Relaxed surfaces of Zr2AgH3 (P4/nmm)

Miller indices refer to the conventional cell with roughly a = 3.4 Å, c = 12.1 Å. A slab's termination, or an adsorbate's site, needn't be the most stable one. Unless it was free, the lattice is the bulk crystal's, which may come from another functional.

A (001) slab (2 Ag, 6 H and 4 Zr atoms), relaxed in r2SCAN:
12
Lattice="3.2882 0 0 0 3.2882 0 0 0 26.3532" pbc="T T F"
Ag 0.822 0.822 7.462
Zr 2.466 2.466 9.314
H 2.466 0.822 10.594
H 0.822 2.466 10.594
Zr 0.822 0.822 11.9
H 2.466 0.822 13.177
H 0.822 2.466 13.177
Zr 2.466 2.466 14.453
H 2.466 0.822 15.759
H 0.822 2.466 15.759
Zr 0.822 0.822 17.039
Ag 2.466 2.466 18.891

A (105) slab (12 Ag, 36 H and 24 Zr atoms), relaxed in r2SCAN with the first 34 atoms held:
72
Lattice="3.2882 0 0 0 20.8908 0 0 0 29.0066" pbc="T T F"
H 0.822 1.833 11.968
H 0.822 6.011 11.967
Zr 0.822 8.093 11.958
H 0.822 10.189 11.967
Zr 0.822 20.64 11.974
H 2.466 0.539 12.982
Zr 2.466 2.635 12.991
H 2.466 4.717 12.982
H 2.466 8.895 12.982
Zr 2.466 10.979 12.975
Ag 0.822 13.395 13.392
Ag 2.466 15.636 13.586
H 0.822 3.423 13.996
Zr 0.822 5.505 13.987
H 0.822 7.601 13.996
Zr 0.822 18.052 14.003
H 0.822 20.136 13.996
Zr 2.466 0.048 15.02
H 2.466 2.129 15.01
H 2.466 6.308 15.01
Zr 2.466 8.392 15.004
H 2.466 18.842 15.011
Ag 0.822 10.807 15.42
Ag 2.466 13.049 15.615
H 0.822 0.836 16.025
Zr 0.822 2.917 16.015
H 0.822 5.014 16.025
Zr 0.822 15.464 16.031
H 0.822 17.548 16.025
H 2.466 3.72 17.039
Zr 2.466 5.804 17.033
H 2.466 16.255 17.039
Zr 2.466 18.351 17.048
H 2.466 20.433 17.039
Ag 2.466 2.489 7.556
H 0.822 7.069 7.863
Zr 0.822 4.956 8.142
H 2.466 9.942 8.738
Zr 2.466 7.831 8.941
H 2.466 5.773 8.99
Ag 2.466 20.699 9.493
H 0.822 12.694 9.754
H 0.822 8.561 9.912
Zr 0.822 10.589 9.898
Zr 0.822 2.258 9.973
H 0.822 4.37 10.033
H 2.466 7.295 10.914
H 2.466 11.345 10.878
Zr 2.466 13.343 10.924
H 2.466 3.093 10.97
Zr 2.466 5.193 11.012
Ag 0.822 15.849 11.297
Ag 2.466 18.202 11.464
Ag 0.822 8.242 17.543
Ag 2.466 10.595 17.709
Zr 0.822 0.36 17.995
H 0.822 2.46 18.036
Zr 0.822 13.101 18.083
H 0.822 15.098 18.129
H 0.822 19.149 18.093
H 2.466 1.183 18.974
Zr 2.466 3.295 19.033
Zr 2.466 15.855 19.108
H 2.466 17.882 19.095
H 2.466 13.75 19.252
Ag 0.822 5.745 19.514
H 0.822 20.671 20.016
Zr 0.822 18.613 20.065
H 0.822 16.501 20.269
Zr 2.466 0.597 20.864
H 2.466 19.375 21.144
Ag 0.822 3.064 21.45
